Relaxed surfaces of Ga23P11As12Si2 (P3m1)

Miller indices refer to the conventional cell with roughly a = 7.9 Å, c = 19.3 Å. A slab's termination, or an adsorbate's site, needn't be the most stable one. Unless it was free, the lattice is the bulk crystal's, which may come from another functional.

A (11-20) slab (36 As, 69 Ga, 33 P and 6 Si atoms), relaxed in r2SCAN with the first 48 atoms held:
144
Lattice="13.6219 0 0 0 19.2691 0 0 0 23.8224" pbc="T T F"
P 0 2.346 10.902
P 6.814 2.321 10.902
Ga 2.272 3.056 10.902
Ga 9.081 3.088 10.902
As 2.274 5.518 10.902
As 9.081 5.595 10.902
Ga 4.541 6.355 10.902
Ga 11.382 6.381 10.902
P 4.541 8.703 10.902
P 11.411 8.774 10.902
Si 0 9.546 10.902
Ga 6.756 9.555 10.902
As 0 11.922 10.902
As 6.82 11.959 10.902
Ga 2.297 12.833 10.902
Ga 9.081 12.86 10.902
P 2.243 15.182 10.902
Si 9.081 15.202 10.902
Ga 4.541 15.886 10.902
Ga 11.326 15.909 10.902
As 4.541 18.365 10.902
As 11.375 18.381 10.902
Ga 6.823 19.203 10.902
Ga 0 19.256 10.902
Ga 1.12 6.381 12.843
P 1.105 8.774 12.817
Ga 3.433 9.555 12.821
Ga 5.663 12.833 12.846
P 12.5 15.182 12.845
Ga 7.959 15.909 12.846
As 1.123 18.381 12.848
P 3.404 2.321 12.871
P 10.215 2.321 12.866
Ga 5.675 3.056 12.867
Ga 12.486 3.056 12.87
As 5.674 5.518 12.865
As 12.485 5.518 12.871
Ga 7.931 6.381 12.894
P 7.916 8.774 12.92
Ga 10.244 9.555 12.916
As 3.401 11.959 12.877
As 10.212 11.959 12.86
Ga 12.474 12.833 12.891
P 5.689 15.182 12.892
Ga 1.148 15.909 12.89
As 7.934 18.381 12.889
Ga 3.399 19.203 12.879
Ga 10.21 19.203 12.858
Si 2.049 15.385 6.49
As 13.469 12.017 6.635
As 8.943 5.608 6.671
As 2.14 5.689 6.718
As 11.223 18.429 6.706
As 4.419 18.491 6.675
P 11.251 8.795 6.837
As 6.695 11.902 6.767
P 8.979 15.226 6.808
P 6.714 2.439 6.858
P 13.532 2.405 6.875
P 4.582 8.88 6.998
Ga 1.948 13.138 7.197
Ga 4.157 16.125 7.314
Ga 13.336 0.121 7.379
Ga 6.496 0.179 7.354
Ga 4.264 6.579 7.422
Ga 11.038 6.557 7.361
Ga 13.272 9.787 7.433
Ga 8.815 13.008 7.389
Ga 1.963 3.338 7.464
Ga 8.775 3.309 7.457
Ga 11.061 16.103 7.458
Si 6.54 9.755 7.572
Ga 7.988 6.34 8.817
Ga 12.539 12.787 8.784
Ga 1.237 15.843 8.767
Ga 3.452 19.18 8.824
Ga 5.695 3.032 8.906
Ga 12.507 3.051 8.907
As 12.513 5.509 8.925
Ga 1.166 6.375 8.887
Ga 10.275 9.526 8.851
As 3.356 11.999 8.872
Ga 5.635 12.824 8.921
P 5.669 15.187 8.888
Ga 7.959 15.885 8.908
As 7.962 18.36 8.896
Ga 10.256 19.181 8.857
P 3.43 2.302 8.963
P 10.244 2.305 8.967
As 5.719 5.488 8.952
P 7.971 8.741 8.967
P 1.108 8.776 9.038
Ga 3.407 9.593 9.011
As 10.259 11.934 8.958
P 12.563 15.144 8.983
As 1.169 18.333 8.952
P 0.033 2.304 14.797
P 6.837 2.321 14.815
As 2.308 5.544 14.814
As 9.115 5.503 14.848
P 11.369 8.704 14.824
P 4.626 8.756 14.76
Si 6.798 9.538 14.791
As 6.824 11.911 14.825
P 9.11 15.136 14.814
As 11.385 18.346 14.83
Ga 9.103 3.044 14.862
Ga 2.292 3.07 14.851
Ga 11.404 6.338 14.941
Ga 4.608 6.36 14.916
Ga 13.603 9.532 14.855
As 0.014 11.953 14.868
Ga 9.142 12.774 14.934
Si 2.293 15.168 14.876
Ga 4.547 15.893 14.895
Ga 11.38 15.88 14.855
As 4.575 18.362 14.873
Ga 0.058 19.186 14.923
Ga 6.85 19.214 14.937
Ga 2.31 12.804 14.975
Ga 5.354 3.31 16.319
Ga 12.193 3.297 16.318
Ga 7.576 6.554 16.339
Ga 3.169 9.774 16.33
Ga 9.914 9.816 16.273
Ga 3.058 0.138 16.421
Ga 9.915 0.125 16.401
Ga 0.829 6.576 16.385
Ga 12.182 13.056 16.448
Ga 7.695 16.137 16.351
Ga 0.814 16.174 16.405
Ga 5.365 12.99 16.455
P 7.766 8.877 16.699
P 1.091 8.831 16.822
P 3.292 2.419 16.894
P 10.128 2.393 16.894
P 5.654 15.222 16.926
P 12.319 15.298 16.956
As 5.51 5.622 17.097
As 12.365 5.602 17.092
As 10.07 12.05 17.12
As 7.815 18.448 17.091
As 0.934 18.518 17.127
As 3.294 11.998 17.154

A (11-20) slab (36 As, 69 Ga, 33 P and 6 Si atoms), relaxed in r2SCAN:
144
Lattice="13.6219 0 0 0 19.2691 0 0 0 25.784" pbc="T T F"
As 3.273 12.017 6.644
As 7.775 18.51 6.631
As 12.35 5.599 6.685
P 5.546 15.288 6.826
P 10.136 2.42 6.92
P 0.986 8.866 7.151
Ga 5.313 13.081 7.304
Ga 7.597 16.22 7.35
Ga 9.83 0.181 7.361
Ga 12.145 3.343 7.484
Ga 0.721 6.588 7.451
Ga 3.074 9.842 7.538
As 8.986 5.668 8.66
As 13.518 11.892 8.725
P 2.221 15.177 8.739
As 4.433 18.421 8.651
Ga 6.73 0 8.808
P 6.794 2.371 8.792
Ga 11.3 6.422 8.848
As 6.884 11.897 8.802
Ga 2.187 12.837 8.806
Si 9.163 15.144 8.764
As 11.44 18.337 8.843
Ga 9.013 3.182 8.933
As 2.356 5.452 8.857
P 11.461 8.795 8.898
Ga 4.467 15.955 8.906
P 0.057 2.313 8.984
P 4.588 8.682 8.971
Si 13.592 9.556 9.07
Ga 9.022 12.892 9.281
Ga 13.537 0.036 9.379
Ga 4.469 6.415 9.384
Ga 11.25 15.981 9.369
Ga 2.169 3.131 9.473
Ga 6.641 9.641 9.463
Ga 5.897 2.888 10.843
As 12.511 5.494 10.846
Ga 8.162 6.257 10.823
As 3.416 11.94 10.826
Ga 12.657 12.709 10.833
Ga 1.36 15.728 10.832
As 7.968 18.337 10.813
Ga 3.63 19.042 10.813
P 10.255 2.303 10.885
Ga 1.149 6.349 10.941
P 1.177 8.725 10.919
Ga 10.418 9.426 10.899
Ga 5.686 12.8 10.891
P 5.767 15.145 10.873
Ga 8.035 15.869 10.884
As 1.306 18.238 10.943
Ga 10.231 19.2 10.928
P 3.581 2.187 11
Ga 12.489 3.054 11.025
As 5.865 5.39 10.969
Ga 3.443 9.541 10.984
As 10.351 11.861 10.956
P 12.652 15.084 10.956
P 8.05 8.682 11.054
P 0.103 2.243 12.892
P 6.924 2.241 12.892
Ga 2.376 3.001 12.892
Ga 9.183 2.989 12.892
As 2.37 5.508 12.892
As 9.178 5.461 12.892
Ga 4.681 6.318 12.892
Ga 11.456 6.299 12.892
P 4.709 8.713 12.892
P 11.428 8.654 12.892
Ga 0.035 9.482 12.892
Si 6.917 9.485 12.892
As 0.084 11.903 12.892
As 6.866 11.87 12.892
Ga 2.369 12.775 12.892
Ga 9.179 12.768 12.892
Si 2.388 15.133 12.892
P 9.147 15.122 12.892
Ga 4.667 15.813 12.892
Ga 11.447 15.821 12.892
As 4.681 18.293 12.892
As 11.416 18.31 12.892
Ga 0.099 19.116 12.892
Ga 6.956 19.132 12.892
P 8.05 8.682 14.73
P 3.581 2.187 14.784
Ga 12.489 3.054 14.759
As 5.865 5.39 14.815
Ga 1.149 6.349 14.843
Ga 3.443 9.541 14.8
As 10.351 11.861 14.828
P 12.652 15.084 14.828
As 1.306 18.238 14.841
P 10.255 2.303 14.899
Ga 5.897 2.888 14.941
As 12.511 5.494 14.938
P 1.177 8.725 14.865
Ga 10.418 9.426 14.885
Ga 5.686 12.8 14.893
P 5.767 15.145 14.911
Ga 8.035 15.869 14.9
Ga 10.231 19.2 14.856
Ga 8.162 6.257 14.961
As 3.416 11.94 14.958
Ga 12.657 12.709 14.951
Ga 1.36 15.728 14.952
As 7.968 18.337 14.971
Ga 3.63 19.042 14.971
Ga 2.169 3.131 16.311
Ga 6.641 9.641 16.321
Ga 13.537 0.036 16.405
Ga 4.469 6.415 16.4
Ga 11.25 15.981 16.415
Ga 9.022 12.892 16.503
Si 13.592 9.556 16.714
P 0.057 2.313 16.8
P 4.588 8.682 16.813
Ga 9.013 3.182 16.851
As 2.356 5.452 16.927
Ga 11.3 6.422 16.936
P 11.461 8.795 16.886
Ga 4.467 15.955 16.878
As 11.44 18.337 16.941
Ga 6.73 0 16.976
P 6.794 2.371 16.992
As 6.884 11.897 16.982
Ga 2.187 12.837 16.978
Si 9.163 15.144 17.02
P 2.221 15.177 17.045
As 8.986 5.668 17.124
As 13.518 11.892 17.059
As 4.433 18.421 17.133
Ga 3.074 9.842 18.246
Ga 12.145 3.343 18.3
Ga 0.721 6.588 18.333
Ga 9.83 0.181 18.423
Ga 7.597 16.22 18.434
Ga 5.313 13.081 18.48
P 0.986 8.866 18.633
P 10.136 2.42 18.864
P 5.546 15.288 18.958
As 12.35 5.599 19.099
As 3.273 12.017 19.14
As 7.775 18.51 19.153

A (01-14) slab (36 As, 69 Ga, 33 P and 6 Si atoms), relaxed in r2SCAN with the first 48 atoms held:
144
Lattice="7.8646 0 0 0 33.3695 0 0 0 23.9121" pbc="T T F"
Ga 0 5.514 10.932
Ga 0 16.657 10.91
Ga 3.932 16.694 10.903
Ga 3.932 27.801 10.925
As 1.969 4.115 10.999
As 5.895 4.115 10.999
Ga 3.932 5.523 10.971
P 2.018 9.725 10.979
P 5.847 9.725 10.979
Ga 0 11.123 11.011
Si 3.932 11.073 10.987
As 1.974 15.251 10.986
As 5.89 15.251 10.986
P 1.943 20.804 10.966
P 5.922 20.804 10.966
As 1.987 26.379 10.991
As 5.878 26.379 10.991
Ga 0 27.761 10.962
P 1.969 31.931 10.987
P 5.896 31.931 10.987
Ga 0 33.279 11.041
Ga 3.932 33.299 11.015
Ga 3.932 22.148 11.055
Ga 0 22.182 11.051
P 0 1.355 12.932
As 0 6.938 12.902
Ga 1.992 8.331 12.924
Ga 5.873 8.331 12.924
P 3.932 12.432 12.894
Ga 1.918 13.836 12.93
Ga 5.946 13.836 12.93
As 3.932 18.019 12.944
Ga 1.989 19.469 12.899
Ga 5.876 19.469 12.899
Si 0 23.607 12.924
As 3.932 29.13 12.937
Ga 1.977 30.556 12.939
Ga 5.888 30.556 12.939
P 3.932 1.338 12.95
Ga 1.968 2.692 13.009
Ga 5.897 2.692 13.009
As 3.932 6.891 12.962
P 0 12.44 12.986
As 0 18.005 12.98
P 3.932 23.617 12.956
Ga 1.944 24.931 12.995
Ga 5.92 24.931 12.995
As 0 29.14 12.964
As 1.961 9.432 6.736
As 5.903 9.432 6.736
As 1.944 20.566 6.767
As 5.921 20.566 6.767
As 1.961 31.679 6.77
As 5.903 31.679 6.77
P 1.964 15.091 6.907
P 5.901 15.091 6.907
P 1.969 26.337 6.943
P 5.896 26.337 6.943
P 1.878 4.24 6.998
P 5.986 4.24 6.998
Ga 0 10.647 7.422
Ga 3.932 10.612 7.42
Ga 3.932 21.748 7.419
Ga 0 21.809 7.392
Ga 0 32.889 7.401
Ga 3.932 32.876 7.404
Ga 3.932 5.294 7.529
Ga 0 16.247 7.544
Ga 3.932 16.281 7.498
Ga 3.932 27.44 7.545
Ga 0 27.432 7.553
Si 0 5.214 7.735
Ga 1.95 2.786 8.928
Ga 5.914 2.786 8.928
Ga 1.953 13.925 8.92
Ga 5.912 13.925 8.92
Ga 1.968 25.023 8.93
Ga 5.897 25.023 8.93
As 0 1.342 8.99
As 3.932 1.361 8.956
Ga 2 8.357 8.955
Ga 5.865 8.357 8.955
As 3.932 12.425 9.047
As 0 12.459 8.998
P 0 18.074 9.025
Si 3.932 18.082 8.984
Ga 1.979 19.42 8.98
Ga 5.886 19.42 8.98
As 0 23.583 8.993
As 3.932 23.564 9.013
P 3.932 29.236 9.038
Ga 1.959 30.557 9.001
Ga 5.906 30.557 9.001
P 0 6.997 9.078
P 3.932 6.994 9.099
P 0 29.211 9.067
P 1.919 15.292 14.839
P 5.946 15.292 14.839
P 1.959 4.147 14.891
P 5.906 4.147 14.891
As 1.966 9.72 14.946
As 5.899 9.72 14.946
Ga 3.932 11.15 14.946
Si 0 16.602 14.882
As 1.954 20.859 14.942
As 5.91 20.859 14.942
P 1.989 26.4 14.884
P 5.876 26.4 14.884
As 1.951 31.977 14.944
As 5.914 31.977 14.944
Ga 3.932 0.021 14.988
Ga 0 0.059 14.959
Ga 0 5.496 14.957
Ga 3.932 5.461 14.998
Ga 0 11.158 15.004
Ga 3.932 16.677 14.961
Ga 3.932 22.33 14.969
Ga 0 22.379 14.979
Ga 0 27.705 15.001
Ga 3.932 27.773 15.077
Ga 1.971 7.818 16.449
Ga 5.894 7.818 16.449
Ga 1.917 13.606 16.438
Ga 5.947 13.606 16.438
Ga 2.025 18.943 16.353
Ga 5.84 18.943 16.353
Ga 1.96 2.44 16.483
Ga 5.905 2.44 16.483
Ga 1.953 24.7 16.461
Ga 5.912 24.7 16.461
Ga 1.905 30.109 16.53
Ga 5.959 30.109 16.53
P 0 17.717 16.808
P 0 6.705 17.007
P 3.932 6.701 17.03
As 3.932 12.452 17.047
P 3.932 17.763 17.044
P 0 28.94 17.036
As 3.932 23.498 17.143
Si 3.932 29.081 17.122
As 0 1.254 17.154
As 3.932 1.267 17.152
As 0 12.379 17.173
As 0 23.5 17.208

A (01-13) slab (36 As, 69 Ga, 33 P and 6 Si atoms), relaxed in r2SCAN with the first 51 atoms held:
144
Lattice="7.8646 0 0 -3.9323 28.0856 0 0 0 27.4705" pbc="T T F"
Ga 1.964 7.878 11.155
Ga 5.9 7.878 11.155
As 3.932 12.097 11.643
As 0 12.042 11.697
P -1.99 26.097 11.668
P 1.99 26.097 11.668
Ga 1.94 13.473 11.86
Ga 5.924 13.473 11.86
Ga 0 27.416 11.944
Ga 3.932 27.45 11.945
P 0 17.538 12.405
As 1.987 3.528 12.474
As 5.878 3.528 12.474
P 3.932 17.533 12.497
Ga 0 4.901 12.638
Ga 3.932 4.946 12.608
Ga -2.014 18.923 12.637
Ga 2.014 18.923 12.637
P 1.969 9.027 13.247
P 5.896 9.027 13.247
As 0 23.063 13.237
As 3.932 23.045 13.271
Ga -1.943 24.506 13.395
Ga 1.943 24.506 13.395
Ga 0 10.353 13.489
Ga 3.932 10.377 13.467
Si 0 0.513 13.999
P 3.932 0.519 14.033
As -1.969 14.523 14.037
As 1.969 14.523 14.037
Ga 0 15.918 14.166
Ga 3.932 15.922 14.206
Ga 1.944 1.815 14.255
Ga 5.92 1.815 14.255
As 0 5.986 14.814
As 3.932 5.98 14.786
P -2.018 20.081 14.803
P 2.018 20.081 14.803
Ga 1.977 7.391 14.987
Ga 5.888 7.391 14.987
Si 3.932 21.415 14.999
Ga 0 21.461 15.03
P 0 11.52 15.564
P 3.932 11.501 15.58
As -1.974 25.551 15.583
As 1.974 25.551 15.583
Ga 0 26.954 15.705
Ga 3.932 26.992 15.703
Ga 1.968 12.833 15.828
Ga 5.897 12.833 15.828
As 0 17.052 16.316
As 0 6.823 6.745
As 3.932 6.835 6.733
P -1.973 20.98 6.941
P 1.973 20.98 6.941
Ga 1.965 7.948 7.546
Ga 5.9 7.948 7.546
As -1.985 26.465 7.487
As 1.985 26.465 7.487
Ga 0 22.011 7.635
P 0 12.646 7.691
P 3.932 12.726 7.747
Ga 3.932 21.989 7.697
As 3.932 17.861 8.243
Ga 0 27.561 8.33
Ga 3.932 27.611 8.317
P 1.97 4.022 8.448
P 5.895 4.022 8.448
As 0 17.835 8.375
Ga 1.928 13.685 8.475
Ga 5.936 13.685 8.475
Ga -1.994 19.307 8.633
Ga 1.994 19.307 8.633
Ga 0 5.348 8.778
Ga 3.932 5.358 8.761
As 1.966 9.577 9.336
As 5.898 9.577 9.336
Ga 0 11.021 9.431
Ga 3.932 11.028 9.411
Si 0 23.633 9.356
P 3.932 23.628 9.407
Ga -1.972 25.019 9.495
Ga 1.972 25.019 9.495
As 0 1.061 10.143
As 3.932 1.045 10.165
Ga 1.966 2.551 10.207
Ga 5.899 2.551 10.207
P -1.91 15.232 10.243
P 1.91 15.232 10.243
Si 0 16.543 10.313
Ga 3.932 16.63 10.287
As -1.967 20.507 10.838
As 1.967 20.507 10.838
P 0 6.543 10.921
P 3.932 6.566 10.895
Ga 0 21.951 11.029
Ga 3.932 21.933 11.064
P 2.007 2.935 16.411
P 5.858 2.935 16.411
As 3.932 16.997 16.387
Ga 0 4.223 16.521
Ga 3.932 4.337 16.634
Ga -2.004 18.464 16.567
Ga 2.004 18.464 16.567
P 3.932 22.39 17.081
As 1.946 8.58 17.15
As 5.919 8.58 17.15
P 0 22.435 17.169
Ga -1.974 23.771 17.235
Ga 1.974 23.771 17.235
Ga 0 10.023 17.407
Ga 3.932 9.983 17.428
P -1.961 14.012 17.889
P 1.961 14.012 17.889
As -3.932 28.081 17.931
As 0 28.039 17.985
Ga 0 15.346 18.135
Ga 1.945 1.415 18.244
Ga 5.92 1.415 18.244
Ga 3.932 15.313 18.194
Ga 1.973 6.628 18.513
Ga 5.891 6.628 18.513
Ga 0 20.518 18.512
P 0 5.422 18.697
As -2.142 19.574 18.807
As 2.142 19.574 18.807
Si 3.932 5.446 18.887
Si 0 25.977 19.022
Ga 3.932 26.032 19.108
Ga 1.961 12.131 19.244
Ga 5.904 12.131 19.244
P -1.881 24.82 19.44
P 1.881 24.82 19.44
Ga 3.932 21.454 19.504
As 0 10.843 19.749
As 3.932 10.857 19.752
Ga -1.957 17.431 19.915
Ga 1.957 17.431 19.915
Ga 0 3.492 20.048
Ga 3.932 3.461 20.122
P 0 16.23 20.334
P 3.932 16.243 20.365
As 1.947 2.192 20.594
As 5.918 2.192 20.594

A (01-13) slab (36 As, 69 Ga, 33 P and 6 Si atoms), relaxed in r2SCAN with the first 51 atoms held:
144
Lattice="7.8646 0 0 -3.9323 28.0856 0 0 0 27.4705" pbc="T T F"
Ga 1.964 7.878 11.155
Ga 5.9 7.878 11.155
As 3.932 12.097 11.643
As 0 12.042 11.697
P -1.99 26.097 11.668
P 1.99 26.097 11.668
Ga 1.94 13.473 11.86
Ga 5.924 13.473 11.86
Ga 0 27.416 11.944
Ga 3.932 27.45 11.945
P 0 17.538 12.405
As 1.987 3.528 12.474
As 5.878 3.528 12.474
P 3.932 17.533 12.497
Ga 0 4.901 12.638
Ga 3.932 4.946 12.608
Ga -2.014 18.923 12.637
Ga 2.014 18.923 12.637
P 1.969 9.027 13.247
P 5.896 9.027 13.247
As 0 23.063 13.237
As 3.932 23.045 13.271
Ga -1.943 24.506 13.395
Ga 1.943 24.506 13.395
Ga 0 10.353 13.489
Ga 3.932 10.377 13.467
Si 0 0.513 13.999
P 3.932 0.519 14.033
As -1.969 14.523 14.037
As 1.969 14.523 14.037
Ga 0 15.918 14.166
Ga 3.932 15.922 14.206
Ga 1.944 1.815 14.255
Ga 5.92 1.815 14.255
As 0 5.986 14.814
As 3.932 5.98 14.786
P -2.018 20.081 14.803
P 2.018 20.081 14.803
Ga 1.977 7.391 14.987
Ga 5.888 7.391 14.987
Si 3.932 21.415 14.999
Ga 0 21.461 15.03
P 0 11.52 15.564
P 3.932 11.501 15.58
As -1.974 25.551 15.583
As 1.974 25.551 15.583
Ga 0 26.954 15.705
Ga 3.932 26.992 15.703
Ga 1.968 12.833 15.828
Ga 5.897 12.833 15.828
As 0 17.052 16.316
As 0 6.853 6.738
As 3.932 6.863 6.727
P -1.971 20.995 6.959
P 1.971 20.995 6.959
Ga 1.965 7.954 7.536
Ga 5.899 7.954 7.536
As -1.986 26.464 7.489
As 1.986 26.464 7.489
Ga 0 22.022 7.647
P 0 12.643 7.693
Ga 3.932 21.999 7.706
P 3.932 12.722 7.75
As 3.932 17.866 8.244
Ga 0 27.546 8.33
Ga 3.932 27.6 8.314
As 0 17.838 8.378
P 1.97 4.081 8.534
P 5.895 4.081 8.534
Ga 1.928 13.681 8.476
Ga 5.936 13.681 8.476
Ga -1.993 19.303 8.637
Ga 1.993 19.303 8.637
Ga 3.932 5.38 8.748
Ga 0 5.371 8.762
As 1.967 9.579 9.338
As 5.898 9.579 9.338
Ga 0 11.015 9.432
Ga 3.932 11.022 9.413
Si 0 23.644 9.374
P 3.932 23.637 9.412
Ga -1.97 25.006 9.494
Ga 1.97 25.006 9.494
As 0 1.054 10.14
As 3.932 1.037 10.162
Ga 1.967 2.517 10.216
Ga 5.898 2.517 10.216
P -1.911 15.232 10.243
P 1.911 15.232 10.243
Si 0 16.544 10.312
Ga 3.932 16.631 10.285
As -1.967 20.509 10.841
As 1.967 20.509 10.841
P 0 6.547 10.927
P 3.932 6.57 10.902
Ga 0 21.945 11.032
Ga 3.932 21.931 11.063
P 2.006 2.932 16.412
P 5.859 2.932 16.412
As 3.932 16.997 16.387
Ga 0 4.222 16.522
Ga 3.932 4.334 16.633
Ga -2.004 18.465 16.567
Ga 2.004 18.465 16.567
As 1.946 8.578 17.15
As 5.919 8.578 17.15
P 3.932 22.39 17.082
P 0 22.435 17.17
Ga -1.974 23.771 17.236
Ga 1.974 23.771 17.236
Ga 0 10.024 17.407
Ga 3.932 9.983 17.427
P -1.961 14.011 17.889
P 1.961 14.011 17.889
As 3.932 28.077 17.932
As 0 28.037 17.984
Ga 0 15.347 18.136
Ga 1.945 1.412 18.246
Ga 5.919 1.412 18.246
Ga 3.932 15.313 18.194
Ga 1.974 6.626 18.512
Ga 5.891 6.626 18.512
Ga 0 20.518 18.514
P 0 5.42 18.698
As -2.144 19.575 18.808
As 2.144 19.575 18.808
Si 3.932 5.442 18.885
Si 0 25.975 19.024
Ga 3.932 26.028 19.111
Ga 1.961 12.13 19.243
Ga 5.904 12.13 19.243
P -1.881 24.818 19.444
P 1.881 24.818 19.444
Ga 3.932 21.456 19.507
As 0 10.84 19.749
As 3.932 10.854 19.751
Ga -1.958 17.431 19.915
Ga 1.958 17.431 19.915
Ga 0 3.49 20.048
Ga 3.932 3.458 20.122
P 0 16.231 20.335
P 3.932 16.241 20.365
As 1.946 2.19 20.595
As 5.918 2.19 20.595

A (11-22) slab (36 As, 69 Ga, 33 P and 6 Si atoms), relaxed in r2SCAN with the first 56 atoms held:
144
Lattice="13.6219 0 0 0 20.8122 0 0 0 24.634" pbc="T T F"
Ga 2.272 20.669 10.318
Ga 9.081 20.699 10.33
Ga 2.27 10.421 10.382
Ga 9.108 10.396 10.372
P 7.916 5.914 10.611
As 1.123 16.283 10.629
P 1.105 5.875 10.706
As 7.934 16.267 10.667
Ga 10.244 6.636 10.909
Ga 10.21 17.04 10.949
Ga 3.433 6.6 10.998
Ga 3.399 17.032 10.968
As 2.274 2.137 11.249
As 9.081 2.208 11.278
Si 2.27 12.589 11.268
P 9.054 12.57 11.26
Ga 4.515 13.243 11.534
Ga 11.352 13.222 11.526
Ga 4.541 2.912 11.565
Ga 11.382 2.936 11.575
As 3.401 8.846 11.855
As 10.212 8.84 11.87
P 3.404 19.246 11.864
P 10.215 19.248 11.859
Ga 5.675 19.927 12.137
Ga 12.486 19.926 12.14
Ga 5.663 9.644 12.214
Ga 12.474 9.661 12.171
P 4.541 5.086 12.452
P 11.411 5.151 12.479
As 4.564 15.532 12.469
As 11.352 15.517 12.462
Si 0 5.867 12.771
Ga 6.756 5.875 12.774
Ga 0.012 16.293 12.779
Ga 6.811 16.342 12.799
As 5.674 1.395 13.066
As 12.485 1.393 13.072
P 5.689 11.836 13.058
P 12.5 11.818 13.102
Ga 1.148 12.508 13.334
Ga 1.12 2.203 13.371
Ga 7.931 2.183 13.419
Ga 7.959 12.492 13.375
As 0 8.066 13.668
As 6.82 8.1 13.683
P 0.003 18.504 13.681
P 6.811 18.526 13.691
Ga 2.297 8.91 14.013
Ga 9.081 8.935 14.023
Ga 2.27 19.214 13.971
Ga 9.083 19.183 13.959
P 1.105 4.428 14.251
P 7.916 4.389 14.347
As 1.123 14.781 14.308
As 7.934 14.797 14.27
As 1.369 16.961 6.948
As 8.128 17.094 6.887
P 1.439 6.713 7.201
P 8.11 6.793 7.231
Si 8.704 14.648 7.184
As 8.68 4.454 7.32
As 1.989 4.402 7.407
P 2.021 14.695 7.465
Ga 3.118 18.372 7.812
Ga 9.912 18.405 7.789
Ga 3.197 8.045 7.898
Ga 9.949 8.085 7.942
As 3.136 10.415 7.938
As 9.945 10.476 7.97
P 3.197 20.699 8.092
P 10.003 20.735 8.113
Ga 10.821 14.704 8.224
Ga 4.185 4.436 8.328
Ga 10.888 4.461 8.273
Ga 4.131 14.735 8.379
P 11.493 6.616 8.844
Ga 5.252 11.031 8.819
Ga 12.099 11.071 8.844
As 11.503 16.982 8.839
Ga 5.278 0.402 8.914
Ga 12.076 0.452 8.926
P 4.752 6.624 8.917
As 4.738 17.008 8.874
Ga 0.16 17.736 9.008
Ga 7.048 17.73 8.994
Ga 0.13 7.288 9.103
Si 6.934 7.261 9.135
As 5.663 2.812 9.319
As 12.435 2.868 9.293
P 12.422 13.323 9.348
P 5.681 13.26 9.396
Ga 8.083 14.06 9.524
Ga 7.973 3.747 9.64
Ga 1.161 14.034 9.647
Ga 1.163 3.729 9.69
As 6.822 9.52 9.953
As 0.008 9.57 9.954
P 0.028 19.921 9.994
P 6.85 19.901 10.011
Ga 3.444 5.039 14.572
Ga 10.237 5.01 14.689
Ga 10.303 15.347 14.661
Ga 3.462 15.471 14.686
As 2.264 0.717 14.897
P 2.322 11.12 14.867
As 9.095 0.696 14.992
Si 9.134 11.141 14.957
Ga 4.545 1.466 15.303
Ga 11.433 1.504 15.319
Ga 4.66 11.729 15.262
Ga 11.42 11.801 15.277
P 10.335 17.699 15.334
As 3.409 7.28 15.468
As 10.185 7.293 15.483
P 3.501 17.766 15.452
Ga 5.707 18.734 15.827
Ga 5.673 8.031 15.942
Ga 12.524 18.572 15.911
Ga 12.397 8.149 16.02
P 4.496 3.652 16.126
Ga 13.252 4.766 16.12
Ga 6.403 15.09 16.113
Ga 13.295 15.175 16.183
P 11.264 3.632 16.264
Si 6.697 4.128 16.265
As 4.364 13.933 16.407
As 11.239 13.998 16.445
Ga 7.32 1.591 16.521
Ga 1.05 10.21 16.594
Ga 7.757 10.18 16.639
Ga 8.602 17.404 16.698
Ga 0.986 20.603 16.735
P 12.428 10.354 16.848
P 5.485 10.204 16.883
Ga 1.783 18.263 16.944
As 12.26 20.764 17.021
As 5.523 0.054 17.057
Ga 8.41 7.764 17.087
Ga 1.701 7.871 17.057
P 6.582 17.056 17.449
As 6.63 6.204 17.528
P 13.526 17.065 17.474
As 13.432 6.556 17.678
